Relaxed structures: Fm-3m LiCl(100) on Pnma Sb2S3(100)

10 cells of LiCl(100) on 3 of Sb2S3(100), with [021] along [001]; the film is strained by +1.3% and −1.3% in the plane and +0.2% along its normal. The learned potential PET-MAD placed the film on the substrate, for up to three pairs of terminations. DFT then relaxed up to 6 Å on each side of the interface, with the rest of the substrate held and the rest of the film rigid, and the same atoms of each slab alone.

The interface (80 Cl, 80 Li, 72 S and 48 Sb atoms), relaxed in r2SCAN+rVV10:
280
Lattice="0 11.2201 0 -11.5166 0 0 0 0 56" pbc="T T F"
S -10.566 2.081 6.838
S -6.727 2.081 6.838
S -2.888 2.081 6.838
Sb -8.645 0.428 7.527
Sb -4.806 0.428 7.527
Sb -0.967 0.428 7.527
S -8.645 4.945 7.579
S -4.807 4.945 7.579
S -0.968 4.945 7.579
S -10.561 9.772 8.655
S -6.722 9.772 8.655
S -2.883 9.772 8.655
Sb -10.565 3.829 8.766
Sb -6.726 3.829 8.766
Sb -2.887 3.829 8.766
Sb -8.642 7.598 9.515
Sb -4.803 7.598 9.515
Sb -0.964 7.598 9.515
S -8.642 1.307 9.798
S -4.803 1.307 9.798
S -0.964 1.307 9.798
S -10.562 6.249 10.549
S -6.724 6.249 10.549
S -2.885 6.249 10.549
Sb -10.568 10.801 10.89
Sb -6.729 10.801 10.89
Sb -2.89 10.801 10.89
S -8.643 9.023 11.566
S -4.805 9.023 11.566
S -0.966 9.023 11.566
S -10.557 3.47 12.568
S -6.718 3.47 12.568
S -2.879 3.47 12.568
Sb -8.637 5.224 13.221
Sb -4.799 5.224 13.221
Sb -0.96 5.224 13.221
S -8.637 0.681 13.492
S -4.799 0.681 13.492
S -0.96 0.681 13.492
S -10.557 6.979 14.341
S -6.718 6.979 14.341
S -2.879 6.979 14.341
Sb -10.557 1.948 14.586
Sb -6.718 1.948 14.586
Sb -2.879 1.948 14.586
Sb -8.637 9.272 15.241
Sb -4.799 9.272 15.241
Sb -0.96 9.272 15.241
S -8.637 4.241 15.486
S -4.799 4.241 15.486
S -0.96 4.241 15.486
S -10.557 10.539 16.335
S -6.718 10.539 16.335
S -2.879 10.539 16.335
Sb -10.557 5.997 16.607
Sb -6.718 5.997 16.607
Sb -2.879 5.997 16.607
S -8.637 7.751 17.259
S -4.799 7.751 17.259
S -0.96 7.751 17.259
S -10.557 2.14 18.29
S -6.718 2.14 18.29
S -2.879 2.14 18.29
Sb -8.637 0.387 18.942
Sb -4.799 0.387 18.942
Sb -0.96 0.387 18.942
S -8.637 4.929 19.214
S -4.799 4.929 19.214
S -0.96 4.929 19.214
S -10.557 9.851 20.062
S -6.718 9.851 20.062
S -2.879 9.851 20.062
Sb -10.557 3.662 20.307
Sb -6.718 3.662 20.307
Sb -2.879 3.662 20.307
Sb -8.637 7.558 20.963
Sb -4.799 7.558 20.963
Sb -0.96 7.558 20.963
S -8.637 1.369 21.208
S -4.799 1.369 21.208
S -0.96 1.369 21.208
S -10.557 6.291 22.056
S -6.718 6.291 22.056
S -2.879 6.291 22.056
Sb -10.557 10.834 22.328
Sb -6.718 10.834 22.328
Sb -2.879 10.834 22.328
S -8.637 9.08 22.981
S -4.799 9.08 22.981
S -0.96 9.08 22.981
S -2.859 3.389 23.947
S -10.528 3.404 23.988
S -6.761 3.403 23.988
Sb -8.628 5.223 24.632
Sb -4.793 5.194 24.628
Sb -0.956 5.179 24.627
S -8.634 0.61 25.024
S -4.815 0.662 24.998
S -0.927 0.655 24.986
S -10.571 6.935 25.721
S -6.677 6.904 25.699
S -2.895 6.915 25.718
Sb -10.569 1.991 26.04
Sb -6.688 2.003 26.049
Sb -2.861 2.024 26.029
Sb -0.944 9.442 26.674
Sb -8.601 9.527 26.701
Sb -4.789 9.493 26.721
S -4.777 4.114 26.838
S -8.663 4.221 26.9
S -0.967 4.151 26.858
S -10.529 10.52 27.937
S -2.853 10.594 27.872
Sb -10.51 6.009 27.978
Sb -6.697 6.016 27.984
Sb -2.861 6.115 28.032
S -6.697 10.598 27.955
S -8.604 7.615 28.649
S -1.002 7.77 28.616
S -4.806 7.737 28.656
Cl -8.461 1.171 31.22
Cl -4.992 2.281 31.204
Cl -1.527 3.409 31.189
Cl -9.594 4.539 31.188
Cl -0.401 0.033 31.269
Cl -6.152 5.624 31.294
Li -1.527 8.989 31.338
Cl -3.834 10.138 31.341
Li -6.141 0.024 31.396
Li -2.682 1.119 31.408
Li -10.748 2.252 31.422
Li -7.302 3.37 31.447
Cl -2.696 6.692 31.401
Li -8.465 6.886 31.407
Li -4.998 7.949 31.35
Cl -7.272 9.061 31.424
Li -9.61 10.138 31.402
Li -3.836 4.461 31.503
Li -0.385 5.633 31.542
Cl -10.742 7.877 31.463
Li -0.392 0.017 33.807
Li -8.445 1.147 33.81
Li -4.991 2.261 33.827
Li -1.533 3.384 33.834
Li -9.586 4.532 33.834
Li -6.157 5.665 33.849
Li -3.838 10.121 33.822
Cl -6.138 0.067 33.884
Cl -2.682 1.173 33.864
Cl -10.749 2.291 33.852
Cl -7.305 3.397 33.865
Cl -3.851 4.494 33.898
Cl -0.384 5.611 33.918
Cl -8.441 6.75 33.892
Li -2.711 6.781 33.882
Li -10.751 7.907 33.889
Cl -4.992 7.877 33.889
Li -7.284 9.022 33.861
Cl -1.545 9.01 33.886
Cl -9.603 10.161 33.892
Li -6.145 0.034 36.417
Cl -0.386 0.034 36.417
Cl -8.448 1.156 36.417
Li -2.69 1.156 36.417
Li -10.751 2.278 36.417
Cl -4.993 2.278 36.417
Li -7.296 3.4 36.417
Cl -1.538 3.4 36.417
Cl -9.6 4.522 36.417
Li -3.841 4.522 36.417
Cl -6.145 5.644 36.417
Li -0.386 5.644 36.417
Li -8.448 6.766 36.417
Cl -2.69 6.766 36.417
Cl -10.751 7.888 36.417
Li -4.993 7.888 36.417
Cl -7.296 9.01 36.417
Li -1.538 9.01 36.417
Li -9.6 10.132 36.417
Cl -3.841 10.132 36.417
Cl -6.145 0.034 38.964
Li -0.386 0.034 38.964
Li -8.448 1.156 38.964
Cl -2.69 1.156 38.964
Cl -10.751 2.278 38.964
Li -4.993 2.278 38.964
Cl -7.296 3.4 38.964
Li -1.538 3.4 38.964
Li -9.6 4.522 38.964
Cl -3.841 4.522 38.964
Li -6.145 5.644 38.964
Cl -0.386 5.644 38.964
Cl -8.448 6.766 38.964
Li -2.69 6.766 38.964
Li -10.751 7.888 38.964
Cl -4.993 7.888 38.964
Li -7.296 9.01 38.964
Cl -1.538 9.01 38.964
Cl -9.6 10.132 38.964
Li -3.841 10.132 38.964
Li -6.145 0.034 41.51
Cl -0.386 0.034 41.51
Cl -8.448 1.156 41.51
Li -2.69 1.156 41.51
Li -10.751 2.278 41.51
Cl -4.993 2.278 41.51
Li -7.296 3.4 41.51
Cl -1.538 3.4 41.51
Cl -9.6 4.522 41.51
Li -3.841 4.522 41.51
Cl -6.145 5.644 41.51
Li -0.386 5.644 41.51
Li -8.448 6.766 41.51
Cl -2.69 6.766 41.51
Cl -10.751 7.888 41.51
Li -4.993 7.888 41.51
Cl -7.296 9.01 41.51
Li -1.538 9.01 41.51
Li -9.6 10.132 41.51
Cl -3.841 10.132 41.51
Cl -6.145 0.034 44.057
Li -0.386 0.034 44.057
Li -8.448 1.156 44.057
Cl -2.69 1.156 44.057
Cl -10.751 2.278 44.057
Li -4.993 2.278 44.057
Cl -7.296 3.4 44.057
Li -1.538 3.4 44.057
Li -9.6 4.522 44.057
Cl -3.841 4.522 44.057
Li -6.145 5.644 44.057
Cl -0.386 5.644 44.057
Cl -8.448 6.766 44.057
Li -2.69 6.766 44.057
Li -10.751 7.888 44.057
Cl -4.993 7.888 44.057
Li -7.296 9.01 44.057
Cl -1.538 9.01 44.057
Cl -9.6 10.132 44.057
Li -3.841 10.132 44.057
Li -6.134 0.037 46.641
Cl -0.387 0.032 46.576
Cl -8.449 1.154 46.576
Li -2.679 1.159 46.641
Li -10.741 2.281 46.641
Cl -4.994 2.276 46.576
Li -7.286 3.403 46.641
Cl -1.539 3.398 46.576
Cl -9.6 4.52 46.576
Li -3.831 4.525 46.641
Cl -6.145 5.642 46.576
Li -0.376 5.647 46.641
Li -8.438 6.769 46.641
Cl -2.69 6.764 46.576
Cl -10.752 7.886 46.576
Li -4.983 7.891 46.641
Cl -7.297 9.008 46.576
Li -1.528 9.013 46.641
Li -9.589 10.135 46.641
Cl -3.842 10.13 46.576
Li -0.382 0.034 49.005
Li -8.444 1.156 49.005
Li -4.989 2.278 49.005
Li -1.534 3.4 49.005
Li -9.595 4.522 49.005
Li -6.14 5.644 49.005
Li -2.685 6.766 49.005
Li -10.747 7.888 49.005
Li -7.292 9.01 49.005
Li -3.837 10.132 49.005
Cl -6.142 0.031 49.182
Cl -2.687 1.153 49.182
Cl -10.749 2.275 49.182
Cl -7.294 3.397 49.182
Cl -3.839 4.519 49.182
Cl -0.384 5.641 49.182
Cl -8.445 6.763 49.182
Cl -4.99 7.885 49.182
Cl -1.535 9.007 49.182
Cl -9.597 10.129 49.182

The strained slab of Fm-3m LiCl(100) alone (80 Cl and 80 Li atoms), relaxed in r2SCAN+rVV10:
160
Lattice="0 11.2201 0 -11.5166 0 0 0 0 32" pbc="T T F"
Cl -0.386 0.031 7.056
Cl -8.449 1.161 7.058
Cl -4.994 2.28 7.055
Cl -1.54 3.398 7.056
Cl -9.602 4.522 7.055
Cl -6.152 5.641 7.052
Cl -2.692 6.766 7.055
Cl -10.753 7.887 7.058
Cl -7.295 9.01 7.054
Cl -3.841 10.135 7.055
Li -6.148 0.04 7.242
Li -2.685 1.155 7.238
Li -10.75 2.28 7.244
Li -7.278 3.413 7.241
Li -3.844 4.528 7.241
Li -0.367 5.636 7.24
Li -8.439 6.767 7.243
Li -4.985 7.893 7.239
Li -1.531 9.006 7.24
Li -9.603 10.138 7.242
Li -0.387 0.038 9.587
Li -8.447 1.164 9.579
Li -4.994 2.278 9.586
Li -1.542 3.403 9.585
Li -9.596 4.523 9.585
Li -6.14 5.652 9.597
Li -2.688 6.767 9.583
Li -10.754 7.893 9.588
Li -7.301 9.013 9.586
Li -3.839 10.136 9.584
Cl -6.144 0.036 9.662
Cl -2.688 1.158 9.66
Cl -10.752 2.279 9.661
Cl -7.293 3.402 9.662
Cl -3.844 4.523 9.659
Cl -0.39 5.648 9.661
Cl -8.447 6.767 9.662
Cl -4.994 7.889 9.66
Cl -1.54 9.014 9.661
Cl -9.599 10.133 9.663
Li -6.146 0.037 12.182
Cl -0.387 0.037 12.182
Cl -8.449 1.159 12.182
Li -2.691 1.159 12.182
Li -10.752 2.281 12.182
Cl -4.994 2.281 12.182
Li -7.297 3.403 12.182
Cl -1.539 3.403 12.182
Cl -9.601 4.525 12.182
Li -3.842 4.525 12.182
Cl -6.146 5.647 12.182
Li -0.387 5.647 12.182
Li -8.449 6.769 12.182
Cl -2.691 6.769 12.182
Cl -10.752 7.891 12.182
Li -4.994 7.891 12.182
Cl -7.297 9.013 12.182
Li -1.539 9.013 12.182
Li -9.601 10.135 12.182
Cl -3.842 10.135 12.182
Cl -6.146 0.037 14.729
Li -0.387 0.037 14.729
Li -8.449 1.159 14.729
Cl -2.691 1.159 14.729
Cl -10.752 2.281 14.729
Li -4.994 2.281 14.729
Cl -7.297 3.403 14.729
Li -1.539 3.403 14.729
Li -9.601 4.525 14.729
Cl -3.842 4.525 14.729
Li -6.146 5.647 14.729
Cl -0.387 5.647 14.729
Cl -8.449 6.769 14.729
Li -2.691 6.769 14.729
Li -10.752 7.891 14.729
Cl -4.994 7.891 14.729
Li -7.297 9.013 14.729
Cl -1.539 9.013 14.729
Cl -9.601 10.135 14.729
Li -3.842 10.135 14.729
Li -6.146 0.037 17.276
Cl -0.387 0.037 17.276
Cl -8.449 1.159 17.276
Li -2.691 1.159 17.276
Li -10.752 2.281 17.276
Cl -4.994 2.281 17.276
Li -7.297 3.403 17.276
Cl -1.539 3.403 17.276
Cl -9.601 4.525 17.276
Li -3.842 4.525 17.276
Cl -6.146 5.647 17.276
Li -0.387 5.647 17.276
Li -8.449 6.769 17.276
Cl -2.691 6.769 17.276
Cl -10.752 7.891 17.276
Li -4.994 7.891 17.276
Cl -7.297 9.013 17.276
Li -1.539 9.013 17.276
Li -9.601 10.135 17.276
Cl -3.842 10.135 17.276
Cl -6.146 0.037 19.822
Li -0.387 0.037 19.822
Li -8.449 1.159 19.822
Cl -2.691 1.159 19.822
Cl -10.752 2.281 19.822
Li -4.994 2.281 19.822
Cl -7.297 3.403 19.822
Li -1.539 3.403 19.822
Li -9.601 4.525 19.822
Cl -3.842 4.525 19.822
Li -6.146 5.647 19.822
Cl -0.387 5.647 19.822
Cl -8.449 6.769 19.822
Li -2.691 6.769 19.822
Li -10.752 7.891 19.822
Cl -4.994 7.891 19.822
Li -7.297 9.013 19.822
Cl -1.539 9.013 19.822
Cl -9.601 10.135 19.822
Li -3.842 10.135 19.822
Cl -0.388 0.035 22.341
Cl -8.45 1.157 22.341
Cl -4.995 2.279 22.341
Cl -1.54 3.401 22.341
Cl -9.601 4.523 22.341
Cl -6.146 5.645 22.341
Cl -2.692 6.767 22.341
Cl -10.753 7.889 22.341
Cl -7.298 9.011 22.341
Cl -3.843 10.133 22.341
Li -6.136 0.04 22.406
Li -2.68 1.163 22.406
Li -10.742 2.284 22.406
Li -7.287 3.406 22.406
Li -3.832 4.529 22.406
Li -0.377 5.65 22.406
Li -8.439 6.772 22.406
Li -4.984 7.894 22.406
Li -1.529 9.017 22.406
Li -9.59 10.139 22.406
Li -0.383 0.037 24.771
Li -8.445 1.159 24.771
Li -4.99 2.281 24.771
Li -1.535 3.403 24.771
Li -9.596 4.525 24.771
Li -6.141 5.647 24.771
Li -2.686 6.769 24.771
Li -10.748 7.891 24.771
Li -7.293 9.013 24.771
Li -3.838 10.135 24.771
Cl -6.143 0.035 24.948
Cl -2.688 1.157 24.948
Cl -10.75 2.279 24.948
Cl -7.295 3.401 24.948
Cl -3.84 4.522 24.948
Cl -0.385 5.644 24.948
Cl -8.446 6.767 24.948
Cl -4.991 7.889 24.948
Cl -1.536 9.011 24.948
Cl -9.598 10.133 24.948
